Relaxed structures from a DFT study of the aqueous cleavage of the Ge-H bond of GeH2(GeH3)-H (a cluster model of germanium) by HF; 3 further explicit waters

They can include metastable forms and fragments. Learned potentials proposed many of the starting structures.

The reactants' complex (1 F, 2 Ge, 13 H and 3 O atoms, singlet), relaxed in B3LYP-D4 in a continuum of water:
19
pbc="F F F"
Ge 1.143 0.127 -2.424
Ge -1.146 0.584 -1.724
H -1.168 1.292 -0.357
F -0.238 1.541 2.556
O -1.834 -0.69 1.986
O 0.432 -1.768 0.841
O 1.628 0.567 1.369
H 1.283 0.222 -3.958
H 2.115 1.143 -1.785
H 1.579 -1.287 -1.988
H -1.85 1.497 -2.75
H -1.955 -0.724 -1.61
H 0.293 -1.917 -0.108
H -1.4 0.139 2.275
H -2.1 -1.132 2.807
H 1.833 1.045 0.549
H -0.448 -1.488 1.196
H 1.268 -0.322 1.084
H 0.566 1.171 2.042

The products' complex (1 F, 2 Ge, 13 H and 3 O atoms, singlet), relaxed in B3LYP-D4 in a continuum of water:
19
pbc="F F F"
Ge 1.674 0.291 0.503
Ge 0.62 -1.613 -0.598
H 3.566 -2.503 -0.479
F -1.171 -1.169 -0.666
O -1.501 2.471 1.007
O -2.168 -0.139 1.834
O -1.616 1.444 -1.558
H 1.132 0.403 1.936
H 1.347 1.565 -0.291
H 3.195 0.065 0.531
H 0.929 -1.823 -2.089
H 0.568 -2.939 0.175
H -0.561 2.625 1.19
H -1.533 0.495 -1.338
H -1.528 2.195 0.059
H -1.886 -0.61 1.031
H 3.362 -3.086 -0.923
H -2.493 1.532 -1.96
H -1.939 0.797 1.638
